Relaxed surfaces of V3Ta2S8 (C2/m)

Miller indices refer to the conventional cell with roughly a = 11.6 Å, b = 6.8 Å, c = 8.2 Å, beta = 134.0°. A slab's termination, or an adsorbate's site, needn't be the most stable one. Unless it was free, the lattice is the bulk crystal's, which may come from another functional.

A (11-1) slab (16 S, 4 Ta and 6 V atoms, net moment 5.6 μB), relaxed in RPBE with the first 12 atoms held:
26
Lattice="6.8381 0 0 -1.7031 6.6648 0 0 0 23.4098" pbc="T T F"
S 2.183 0.54 10.099
Ta 3.341 2.781 10.212
S 1.15 3.817 10.21
V 2.529 5.761 10.289
S 5.394 1.283 10.633
S 4.727 4.783 10.577
S 3.201 2.657 12.776
S 2.25 5.84 12.786
V 4.417 4.798 13.062
S 0.618 0.121 13.191
Ta 5.316 1.26 13.209
S -0.34 3.419 13.264
S 0.61 1.832 7.281
S -0.239 5.37 7.303
S 3.832 2.782 7.792
S 2.987 6.062 7.85
V 2.646 0.702 7.897
Ta 1.648 3.926 7.965
V 5.127 6.664 8.976
V 1.789 4.024 14.44
Ta 0.12 0.102 15.441
V 6.013 3.114 15.46
S 3.986 4.535 15.494
S 4.745 1.128 15.618
S 1.252 2.119 16.075
S 0.252 5.195 16.075

A (11-1) slab (16 S, 4 Ta and 6 V atoms, net moment 4.7 μB), relaxed in RPBE with the first 13 atoms held:
26
Lattice="6.8381 0 0 -1.7031 6.6648 0 0 0 23.4098" pbc="T T F"
S 1.252 2.119 6.085
S 0.252 5.195 6.085
S 4.745 1.128 6.542
Ta 0.12 0.102 6.718
V 6.013 3.114 6.7
S 3.986 4.535 6.666
V 1.789 4.024 7.72
S -0.34 3.419 8.896
S 0.618 0.121 8.969
Ta 5.316 1.26 8.951
V 4.417 4.798 9.097
S 3.201 2.657 9.383
S 2.25 5.84 9.374
S 5.723 1.247 11.547
S 4.722 4.682 11.559
Ta 3.644 2.411 11.778
S 1.396 3.775 11.817
S 2.176 0.41 11.883
V 2.587 5.939 11.867
V -1.588 6.5 13.149
V 2.766 0.572 14.089
Ta 1.717 3.835 14.059
S 3.893 2.68 14.246
S 3.084 5.959 14.283
S 0.731 1.731 14.745
S -0.112 5.259 14.817

A (11-1) slab with H added as an adsorbate (1 H, 16 S, 4 Ta and 6 V atoms, net moment 6.3 μB), relaxed in RPBE with the first 13 atoms held:
27
Lattice="6.8381 0 0 -1.7031 6.6648 0 0 0 23.4098" pbc="T T F"
S 0.61 1.832 6.031
S -0.239 5.37 6.053
S 3.832 2.782 6.542
V 2.646 0.702 6.647
S 2.987 6.062 6.6
Ta 1.648 3.926 6.715
V 5.127 6.664 7.726
S 2.183 0.54 8.849
Ta 3.341 2.781 8.962
S 1.15 3.817 8.96
V 2.529 5.761 9.039
S 4.727 4.783 9.327
S 5.394 1.283 9.383
S 3.184 2.644 11.523
S 2.315 5.833 11.535
V 4.468 4.742 11.829
S 0.64 0.12 11.855
S -0.264 3.45 11.875
Ta 5.331 1.302 11.98
V 1.862 4.008 13.094
Ta -0.054 0.243 14.106
V 5.995 3.114 14.073
S 4.014 4.577 14.249
S 4.622 1.257 14.366
S 0.309 5.323 14.556
S 1.165 2.189 14.835
H 0.62 5.203 15.87

A (11-1) slab with H added as an adsorbate (1 H, 16 S, 4 Ta and 6 V atoms, net moment 4.1 μB), relaxed in RPBE with the first 13 atoms held:
27
Lattice="6.8381 0 0 -1.7031 6.6648 0 0 0 23.4098" pbc="T T F"
S 1.252 2.119 6.085
S 0.252 5.195 6.085
S 4.745 1.128 6.542
Ta 0.12 0.102 6.718
V 6.013 3.114 6.7
S 3.986 4.535 6.666
V 1.789 4.024 7.72
S -0.34 3.419 8.896
S 0.618 0.121 8.969
Ta 5.316 1.26 8.951
V 4.417 4.798 9.097
S 3.201 2.657 9.383
S 2.25 5.84 9.374
S 5.43 1.288 11.512
S 4.658 4.753 11.575
S 2.09 0.481 11.897
S 1.142 3.816 11.865
V 2.497 5.818 11.859
Ta 3.304 2.668 11.989
V 5.081 6.643 13.099
V 2.654 0.824 14.082
Ta 1.856 3.731 14.112
S 2.938 6.039 14.278
S 4.011 2.692 14.381
S -0.219 5.293 14.573
S 0.66 1.758 14.866
H -0.526 5.406 15.889

A (11-1) slab (16 S, 4 Ta and 6 V atoms, net moment 4.4 μB), relaxed in RPBE with the first 13 atoms held:
26
Lattice="6.8381 0 0 -1.7031 6.6648 0 0 0 23.4098" pbc="T T F"
S 0.61 1.832 6.031
S -0.239 5.37 6.053
S 3.832 2.782 6.542
V 2.646 0.702 6.647
S 2.987 6.062 6.6
Ta 1.648 3.926 6.715
V 5.127 6.664 7.726
S 2.183 0.54 8.849
Ta 3.341 2.781 8.962
S 1.15 3.817 8.96
V 2.529 5.761 9.039
S 4.727 4.783 9.327
S 5.394 1.283 9.383
S 2.905 2.697 11.544
S 2.232 5.902 11.517
S 0.388 0.16 11.801
Ta 5.014 1.538 11.794
S -0.363 3.526 11.848
V 4.355 4.644 11.831
V 1.654 4.143 13.142
Ta 0.066 0.145 14.048
V 5.866 3.304 14.055
S 4.701 1.234 14.248
S 3.855 4.636 14.229
S 1.095 2.206 14.699
S 0.161 5.321 14.802
